Relaxed structures: P63/mmc Cr2AlC(0001) on Pnma Ca2Si(011)

11 cells of Cr2AlC(0001) on 1 of Ca2Si(011), with [5-4-10] along [100]; the film is strained by +3.7% and −1.8% in the plane and −0.8% along its normal. The learned potential PET-MAD placed the film on the substrate, for up to three pairs of terminations. DFT then relaxed up to 6 Å on each side of the interface, with the rest of the substrate held and the rest of the film rigid, and the same atoms of each slab alone.

The interface (22 Al, 22 C, 48 Ca, 44 Cr and 24 Si atoms), relaxed in r2SCAN+rVV10:
160
Lattice="7.5898 0 0 0 10.2027 0 0 0 50.4" pbc="T T F"
Ca 3.218 3.831 6.752
Ca 0.566 8.937 6.76
Ca 6.279 1.594 7.45
Ca 5.104 6.696 7.45
Si 1.706 1.427 7.701
Si 2.087 6.526 7.698
Si 5.488 4.102 8.828
Si 5.892 9.206 8.83
Ca 0.838 4.049 8.873
Ca 2.957 9.148 8.869
Ca 3.777 2.068 10.095
Ca 0.018 7.175 10.099
Ca 0.188 0.818 10.572
Ca 3.606 5.918 10.571
Ca 6.418 3.941 11.703
Ca 4.967 9.042 11.703
Si 1.874 3.711 11.825
Si 1.921 8.812 11.825
Si 5.669 1.395 13.063
Si 5.716 6.496 13.063
Ca 2.623 1.166 13.186
Ca 1.172 6.267 13.186
Ca 3.94 4.253 14.262
Ca 7.444 9.355 14.262
Ca 0.145 3.12 14.868
Ca 3.65 8.221 14.868
Ca 4.967 1.106 15.944
Ca 6.418 6.207 15.944
Si 1.921 0.877 16.067
Si 1.874 5.978 16.067
Si 5.669 3.662 17.305
Si 5.716 8.763 17.305
Ca 2.623 3.432 17.427
Ca 1.172 8.534 17.427
Ca 7.444 1.419 18.503
Ca 3.94 6.52 18.503
Ca 3.65 0.285 19.109
Ca 0.145 5.386 19.109
Ca 4.967 3.373 20.185
Ca 6.418 8.474 20.185
Si 1.921 3.143 20.308
Si 1.874 8.245 20.308
Si 5.716 0.827 21.546
Si 5.669 5.928 21.546
Ca 1.172 0.598 21.668
Ca 2.623 5.699 21.668
Ca 7.444 3.685 22.744
Ca 3.94 8.787 22.744
Ca 3.65 2.552 23.35
Ca 0.145 7.653 23.35
Ca 6.418 0.538 24.427
Ca 4.967 5.639 24.427
Si 1.874 0.309 24.549
Si 1.921 5.41 24.549
Si 5.716 3.094 25.787
Si 5.669 8.195 25.787
Ca 1.05 2.848 25.898
Ca 2.73 7.951 25.908
Ca 4.005 0.834 26.977
Ca 7.376 5.958 27.005
Ca 3.593 4.729 27.267
Ca 0.212 9.866 27.335
Si 2.009 2.492 28.621
Si 1.803 7.648 28.664
Ca 1.512 5.075 30.289
Ca 2.461 0.023 30.379
Ca 7.277 2.23 30.411
Ca 4.136 7.261 30.472
Ca 4.127 2.996 30.563
Ca 7.295 8 30.659
Si 5.256 0.16 31.195
Si 6.281 5.067 31.209
Cr 6.752 0.556 33.103
Cr 4.051 1.446 33.086
Cr 1.309 2.476 33.116
Cr 6.06 3.475 33.103
Cr 3.261 4.357 33.15
Cr 0.449 5.327 33.122
Cr 4.692 8.983 33.12
Cr 5.407 6.18 33.158
Cr 2.529 7.131 33.178
Cr 1.847 9.848 33.239
Cr 7.513 8.091 33.336
C 5.626 1.838 34.101
C 2.899 2.757 34.114
C 0.091 3.712 34.102
C 4.199 7.409 34.134
C 0.78 0.953 34.152
C 4.905 4.637 34.165
C 2.12 5.56 34.156
C 6.962 6.502 34.234
C 6.268 9.289 34.227
C 3.533 10.18 34.166
C 1.499 8.335 34.332
Cr 5.146 0.315 35.248
Cr 2.407 1.257 35.22
Cr 7.212 2.177 35.174
Cr 4.479 3.064 35.191
Cr 1.686 4.007 35.199
Cr 3.756 5.87 35.226
Cr 6.516 4.93 35.255
Cr 1.01 6.756 35.3
Cr 5.788 7.734 35.262
Cr 3.122 8.646 35.271
Cr 0.309 9.631 35.302
Al 6.752 0.608 37.322
Al 4 1.513 37.313
Al 1.24 2.427 37.3
Al 6.075 3.347 37.309
Al 3.314 4.277 37.299
Al 0.558 5.189 37.324
Al 5.376 6.136 37.318
Al 2.645 7.057 37.33
Al 7.444 7.999 37.332
Al 4.705 8.937 37.333
Al 1.946 9.865 37.326
Cr 5.147 0.301 39.384
Cr 2.387 1.228 39.384
Cr 7.217 2.156 39.384
Cr 4.457 3.083 39.384
Cr 1.697 4.011 39.384
Cr 6.527 4.938 39.384
Cr 3.767 5.866 39.384
Cr 1.007 6.793 39.384
Cr 5.837 7.721 39.384
Cr 3.077 8.648 39.384
Cr 0.317 9.576 39.384
C 3.532 0.003 40.455
C 0.772 0.93 40.455
C 5.602 1.858 40.455
C 2.842 2.785 40.455
C 0.082 3.713 40.455
C 4.912 4.64 40.455
C 2.152 5.568 40.455
C 6.982 6.495 40.455
C 4.222 7.423 40.455
C 1.462 8.35 40.455
C 6.292 9.278 40.455
Cr 6.749 0.63 41.502
Cr 3.989 1.557 41.502
Cr 1.229 2.485 41.502
Cr 6.059 3.412 41.502
Cr 3.299 4.34 41.502
Cr 0.539 5.267 41.502
Cr 5.369 6.195 41.502
Cr 2.609 7.123 41.502
Cr 7.439 8.05 41.502
Cr 4.679 8.978 41.502
Cr 1.919 9.905 41.502
Al 5.142 0.332 43.662
Al 2.382 1.26 43.662
Al 7.212 2.187 43.662
Al 4.452 3.115 43.662
Al 1.692 4.042 43.662
Al 6.522 4.97 43.662
Al 3.762 5.897 43.662
Al 1.002 6.825 43.662
Al 5.832 7.752 43.662
Al 3.072 8.68 43.662
Al 0.312 9.607 43.662

The strained slab of P63/mmc Cr2AlC(0001) alone (22 Al, 22 C and 44 Cr atoms), relaxed in r2SCAN+rVV10:
88
Lattice="7.5898 0 0 0 10.2027 0 0 0 24" pbc="T T F"
Cr 6.752 0.62 6.778
Cr 3.992 1.548 6.778
Cr 1.232 2.475 6.778
Cr 6.062 3.403 6.778
Cr 3.302 4.33 6.778
Cr 0.542 5.258 6.778
Cr 5.372 6.185 6.778
Cr 2.612 7.113 6.778
Cr 7.442 8.04 6.778
Cr 4.682 8.968 6.778
Cr 1.922 9.895 6.778
C 0.776 0.921 7.769
C 5.605 1.848 7.769
C 2.845 2.776 7.769
C 0.086 3.703 7.769
C 4.915 4.631 7.769
C 2.155 5.558 7.769
C 6.985 6.486 7.769
C 4.226 7.413 7.769
C 1.466 8.341 7.769
C 6.295 9.268 7.769
C 3.535 10.196 7.769
Cr 5.147 0.306 8.85
Cr 2.387 1.233 8.85
Cr 7.217 2.161 8.85
Cr 4.457 3.088 8.85
Cr 1.697 4.016 8.85
Cr 6.527 4.944 8.85
Cr 3.767 5.871 8.85
Cr 1.007 6.798 8.85
Cr 5.837 7.726 8.85
Cr 3.077 8.653 8.85
Cr 0.317 9.581 8.85
Al 6.764 0.576 10.924
Al 4.004 1.504 10.924
Al 1.244 2.431 10.924
Al 6.074 3.359 10.924
Al 3.314 4.287 10.924
Al 0.554 5.214 10.924
Al 5.384 6.141 10.924
Al 2.624 7.069 10.924
Al 7.454 7.997 10.924
Al 4.694 8.924 10.924
Al 1.934 9.851 10.924
Cr 5.147 0.298 12.991
Cr 2.387 1.225 12.991
Cr 7.216 2.153 12.991
Cr 4.457 3.08 12.991
Cr 1.697 4.008 12.991
Cr 6.527 4.935 12.991
Cr 3.767 5.863 12.991
Cr 1.007 6.79 12.991
Cr 5.837 7.718 12.991
Cr 3.077 8.645 12.991
Cr 0.317 9.573 12.991
C 3.532 0 14.062
C 0.772 0.927 14.062
C 5.602 1.855 14.062
C 2.842 2.783 14.062
C 0.082 3.71 14.062
C 4.912 4.638 14.062
C 2.152 5.565 14.062
C 6.981 6.492 14.062
C 4.222 7.42 14.062
C 1.462 8.348 14.062
C 6.292 9.275 14.062
Cr 6.749 0.627 15.109
Cr 3.989 1.555 15.109
Cr 1.229 2.482 15.109
Cr 6.059 3.41 15.109
Cr 3.299 4.337 15.109
Cr 0.539 5.265 15.109
Cr 5.369 6.192 15.109
Cr 2.609 7.12 15.109
Cr 7.439 8.047 15.109
Cr 4.679 8.975 15.109
Cr 1.919 9.902 15.109
Al 5.141 0.329 17.269
Al 2.381 1.257 17.269
Al 7.211 2.184 17.269
Al 4.451 3.112 17.269
Al 1.691 4.039 17.269
Al 6.521 4.967 17.269
Al 3.761 5.894 17.269
Al 1.001 6.822 17.269
Al 5.831 7.749 17.269
Al 3.071 8.677 17.269
Al 0.311 9.604 17.269

The interface (22 Al, 22 C, 48 Ca, 44 Cr and 24 Si atoms), relaxed in r2SCAN+rVV10:
160
Lattice="7.5898 0 0 0 10.2027 0 0 0 50.4" pbc="T T F"
Ca 3.218 3.831 6.757
Ca 0.566 8.937 6.765
Ca 6.279 1.594 7.455
Ca 5.104 6.696 7.455
Si 1.706 1.427 7.705
Si 2.087 6.526 7.703
Si 5.488 4.102 8.833
Si 5.892 9.206 8.834
Ca 0.838 4.049 8.878
Ca 2.957 9.148 8.874
Ca 3.777 2.068 10.1
Ca 0.018 7.175 10.103
Ca 0.188 0.818 10.577
Ca 3.606 5.918 10.576
Ca 6.418 3.941 11.707
Ca 4.967 9.042 11.707
Si 1.874 3.711 11.83
Si 1.921 8.812 11.83
Si 5.669 1.395 13.068
Si 5.716 6.496 13.068
Ca 2.623 1.166 13.191
Ca 1.172 6.267 13.191
Ca 3.94 4.253 14.267
Ca 7.444 9.355 14.267
Ca 0.145 3.12 14.873
Ca 3.65 8.221 14.873
Ca 4.967 1.106 15.949
Ca 6.418 6.207 15.949
Si 1.921 0.877 16.071
Si 1.874 5.978 16.071
Si 5.669 3.662 17.309
Si 5.716 8.763 17.309
Ca 2.623 3.432 17.432
Ca 1.172 8.534 17.432
Ca 7.444 1.419 18.508
Ca 3.94 6.52 18.508
Ca 3.65 0.285 19.114
Ca 0.145 5.386 19.114
Ca 4.967 3.373 20.19
Ca 6.418 8.474 20.19
Si 1.921 3.143 20.313
Si 1.874 8.245 20.313
Si 5.716 0.827 21.55
Si 5.669 5.928 21.55
Ca 1.172 0.598 21.673
Ca 2.623 5.699 21.673
Ca 7.444 3.685 22.749
Ca 3.94 8.787 22.749
Ca 3.65 2.552 23.355
Ca 0.145 7.653 23.355
Ca 6.418 0.538 24.431
Ca 4.967 5.639 24.431
Si 1.874 0.309 24.554
Si 1.921 5.41 24.554
Si 5.716 3.094 25.792
Si 5.669 8.195 25.792
Ca 1.052 2.864 25.868
Ca 2.744 7.933 25.904
Ca 7.38 5.971 26.949
Ca 3.976 0.837 26.96
Ca 0.24 9.886 27.284
Ca 3.598 4.699 27.361
Si 1.924 2.45 28.584
Si 1.758 7.624 28.611
Ca 7.206 2.251 30.348
Ca 1.228 5.152 30.308
Ca 4.047 7.258 30.346
Ca 2.302 10.152 30.355
Ca 7.235 8.092 30.539
Ca 3.846 2.831 30.645
Si 5.956 5.08 30.979
Si 5.2 0.029 31.159
Al 1.684 2.305 33.096
Al 3.667 0.462 33.232
Al 6.324 1.247 33.228
Al 7.116 4.146 33.162
Al 2.333 5.049 33.194
Al 5.038 5.993 33.206
Al 2.94 7.888 33.226
Al 0.883 9.695 33.212
Al 0.294 6.925 33.26
Al 5.673 8.775 33.254
Al 4.418 3.19 33.438
Cr 7.582 2.542 35.223
Cr 2.065 0.711 35.28
Cr 4.818 1.611 35.334
Cr 2.741 3.488 35.316
Cr 5.524 4.428 35.293
Cr 0.685 5.333 35.263
Cr 3.436 6.261 35.281
Cr 6.196 7.19 35.271
Cr 1.383 8.118 35.309
Cr 4.127 9.054 35.301
Cr 6.889 9.97 35.281
C 0.445 1.004 36.323
C 5.977 2.861 36.333
C 1.123 3.782 36.329
C 3.899 4.719 36.349
C 6.667 5.648 36.338
C 1.827 6.563 36.344
C 4.583 7.497 36.336
C 7.349 8.422 36.339
C 2.515 9.359 36.349
C 5.282 0.065 36.362
C 3.202 1.934 36.359
Cr 3.66 0.382 37.416
Cr 6.437 1.314 37.401
Cr 1.578 2.235 37.393
Cr 4.365 3.174 37.412
Cr 7.116 4.082 37.389
Cr 2.279 5.02 37.406
Cr 5.051 5.955 37.403
Cr 0.209 6.869 37.4
Cr 2.978 7.801 37.406
Cr 5.739 8.722 37.405
Cr 0.903 9.661 37.404
Al 2.046 0.664 39.472
Al 4.806 1.591 39.472
Al 7.566 2.519 39.472
Al 2.736 3.446 39.472
Al 5.496 4.374 39.472
Al 0.666 5.301 39.472
Al 3.426 6.229 39.472
Al 6.186 7.156 39.472
Al 1.356 8.084 39.472
Al 4.116 9.011 39.472
Al 6.876 9.939 39.472
Cr 3.66 0.364 41.567
Cr 6.42 1.292 41.567
Cr 1.591 2.219 41.567
Cr 4.351 3.147 41.567
Cr 7.11 4.074 41.567
Cr 2.28 5.002 41.567
Cr 5.04 5.929 41.567
Cr 0.211 6.857 41.567
Cr 2.97 7.784 41.567
Cr 5.73 8.712 41.567
Cr 0.9 9.639 41.567
C 5.272 0.066 42.652
C 0.442 0.993 42.652
C 3.202 1.921 42.652
C 5.962 2.848 42.652
C 1.132 3.776 42.652
C 3.892 4.703 42.652
C 6.652 5.631 42.652
C 1.822 6.558 42.652
C 4.582 7.486 42.652
C 7.342 8.413 42.652
C 2.512 9.341 42.652
Cr 2.058 0.699 43.644
Cr 4.818 1.626 43.644
Cr 7.578 2.554 43.644
Cr 2.748 3.481 43.644
Cr 5.508 4.409 43.644
Cr 0.678 5.336 43.644
Cr 3.438 6.264 43.644
Cr 6.198 7.191 43.644
Cr 1.368 8.119 43.644
Cr 4.128 9.046 43.644
Cr 6.888 9.974 43.644

The strained slab of P63/mmc Cr2AlC(0001) alone (22 Al, 22 C and 44 Cr atoms), relaxed in r2SCAN+rVV10:
88
Lattice="7.5898 0 0 0 10.2027 0 0 0 24" pbc="T T F"
Al 3.651 0.407 6.842
Al 6.411 1.335 6.842
Al 1.581 2.263 6.842
Al 4.341 3.19 6.842
Al 7.101 4.118 6.842
Al 2.271 5.045 6.842
Al 5.031 5.973 6.842
Al 0.201 6.9 6.842
Al 2.961 7.828 6.842
Al 5.721 8.755 6.842
Al 0.891 9.683 6.842
Cr 2.046 0.704 8.91
Cr 4.806 1.631 8.91
Cr 7.566 2.559 8.91
Cr 2.736 3.486 8.91
Cr 5.496 4.414 8.91
Cr 0.666 5.341 8.91
Cr 3.426 6.269 8.91
Cr 6.186 7.197 8.91
Cr 1.356 8.124 8.91
Cr 4.116 9.052 8.91
Cr 6.876 9.979 8.91
C 5.264 0.081 9.97
C 0.434 1.008 9.97
C 3.194 1.936 9.97
C 5.954 2.863 9.97
C 1.124 3.791 9.97
C 3.884 4.718 9.97
C 6.644 5.646 9.97
C 1.814 6.573 9.97
C 4.574 7.501 9.97
C 7.333 8.428 9.97
C 2.504 9.356 9.97
Cr 3.653 0.388 11.033
Cr 6.413 1.315 11.033
Cr 1.583 2.243 11.033
Cr 4.343 3.171 11.033
Cr 7.103 4.098 11.033
Cr 2.273 5.026 11.033
Cr 5.033 5.953 11.033
Cr 0.203 6.881 11.033
Cr 2.963 7.808 11.033
Cr 5.723 8.736 11.033
Cr 0.893 9.663 11.033
Al 2.033 0.669 13.1
Al 4.793 1.596 13.1
Al 7.553 2.524 13.1
Al 2.723 3.451 13.1
Al 5.483 4.379 13.1
Al 0.653 5.306 13.1
Al 3.413 6.234 13.1
Al 6.173 7.161 13.1
Al 1.343 8.089 13.1
Al 4.103 9.016 13.1
Al 6.863 9.944 13.1
Cr 3.647 0.369 15.194
Cr 6.407 1.297 15.194
Cr 1.577 2.224 15.194
Cr 4.337 3.152 15.194
Cr 7.097 4.079 15.194
Cr 2.267 5.007 15.194
Cr 5.027 5.934 15.194
Cr 0.198 6.862 15.194
Cr 2.957 7.789 15.194
Cr 5.717 8.717 15.194
Cr 0.887 9.644 15.194
C 5.259 0.071 16.279
C 0.429 0.998 16.279
C 3.189 1.926 16.279
C 5.949 2.853 16.279
C 1.119 3.781 16.279
C 3.879 4.708 16.279
C 6.639 5.636 16.279
C 1.809 6.563 16.279
C 4.569 7.491 16.279
C 7.329 8.418 16.279
C 2.499 9.346 16.279
Cr 2.045 0.704 17.271
Cr 4.805 1.631 17.271
Cr 7.565 2.559 17.271
Cr 2.735 3.486 17.271
Cr 5.495 4.414 17.271
Cr 0.665 5.341 17.271
Cr 3.425 6.269 17.271
Cr 6.185 7.196 17.271
Cr 1.355 8.124 17.271
Cr 4.115 9.051 17.271
Cr 6.875 9.979 17.271
